Relaxed structures from a DFT study of the aqueous cleavage of the Si-O bond of Si(OH)2F-OSiH3 (a cluster model of SiO2) by HF with HCl; 3 further explicit waters, its parts already together

They can include metastable forms and fragments. Learned potentials proposed many of the starting structures.

The reactants' complex (1 Cl, 2 F, 13 H, 6 O and 2 Si atoms, singlet), relaxed in B3LYP-D4 in a continuum of water:
24
pbc="F F F"
O 0.444 -1.554 -1.418
Si -1.095 -0.992 -1.541
O -2.106 -1.582 -0.438
F -1.689 -1.486 -2.947
O -0.984 0.606 -1.542
Si -0.417 2.022 -2.186
F 1.249 1.929 0.772
Cl -1.467 -1.174 2.512
O -0.893 1.756 1.789
O 2.143 -0.421 0.273
O 1.597 -1.658 2.386
H 0.612 -2.511 -1.428
H -1.912 -1.465 0.531
H -1.059 2.229 -3.505
H 1.052 1.941 -2.35
H -0.785 3.117 -1.265
H 0.289 1.849 1.215
H 1.82 0.519 0.432
H -1.098 0.808 2.017
H -1.589 2.036 1.172
H 1.949 -0.96 1.158
H 1.55 -0.822 -0.429
H 0.613 -1.578 2.474
H 1.777 -2.61 2.318

The products' complex (1 Cl, 2 F, 13 H, 6 O and 2 Si atoms, singlet), relaxed in B3LYP-D4 in a continuum of water:
24
pbc="F F F"
O -1.86 -1.39 1.328
Si -0.892 -2.125 0.281
O -1.13 -1.858 -1.281
F 0.646 -1.821 0.654
O 0.376 1.584 1.076
Si 1.153 1.075 2.462
F -1.029 -3.696 0.525
Cl -2.661 1.498 0.794
O -1.535 0.692 -2.003
O 2.312 -0.913 -1.576
O 0.938 1.238 -1.409
H -2.166 -0.453 1.182
H -1.314 -0.944 -1.629
H 2.462 0.542 2.027
H 0.353 0.034 3.146
H 1.355 2.221 3.381
H -0.618 1.634 1.057
H 3.267 -0.754 -1.503
H -2.034 1.068 -1.236
H -2.002 0.967 -2.809
H 0.796 1.398 -0.411
H 2.076 -1.43 -0.787
H 0.01 1.051 -1.77
H 1.501 0.381 -1.5

An intermediate (1 Cl, 2 F, 13 H, 6 O and 2 Si atoms, singlet), relaxed in B3LYP-D4 in a continuum of water:
24
pbc="F F F"
O 0.119 -1.066 -1.118
Si -0.882 0.204 -0.631
O -1.467 0.247 0.962
F 0.497 1.032 -0.068
O -1.234 1.434 -1.676
Si -2.429 1.754 -2.766
F -2.27 -0.689 -1.107
Cl 1.214 -2.585 2.917
O 3.084 0.528 0.585
O -0.053 0.078 2.994
O 2.187 -1.819 0.196
H -0.353 -1.813 -1.518
H 1.354 -1.565 -0.349
H -2.119 3.072 -3.371
H -3.754 1.825 -2.103
H -2.468 0.727 -3.836
H 0.405 -0.84 2.973
H -2.322 -0.191 1.1
H 3.729 0.851 -0.065
H 2.226 0.929 0.331
H -0.649 0.181 2.117
H 0.648 0.756 2.973
H 1.863 -2.131 1.105
H 2.673 -0.92 0.355

An intermediate (1 Cl, 2 F, 13 H, 6 O and 2 Si atoms, singlet), relaxed in B3LYP-D4 in a continuum of water:
24
pbc="F F F"
O 0.508 1.414 -1.265
Si 0.964 -0.146 -1.647
O 1.864 -1.063 -0.593
F 0.264 -0.851 -2.935
O -0.5 -0.693 -0.633
Si -0.696 -2.175 0.176
F 2.282 0.339 -2.563
Cl -2.481 1.791 2.175
O 0.33 2.011 1.285
O 1.863 0.113 2.008
O -2.544 0.724 -0.703
H 1.024 2.107 -1.708
H 2.796 -1.186 -0.83
H -0.196 -3.257 -0.694
H -2.155 -2.289 0.386
H 0.015 -2.143 1.468
H 1.938 -0.398 1.171
H -3.345 0.198 -0.857
H -0.629 1.912 1.626
H 0.322 1.85 0.288
H 1.465 -0.501 2.646
H 0.916 1.249 1.677
H -1.374 -0.089 -0.697
H -2.631 1.085 0.22
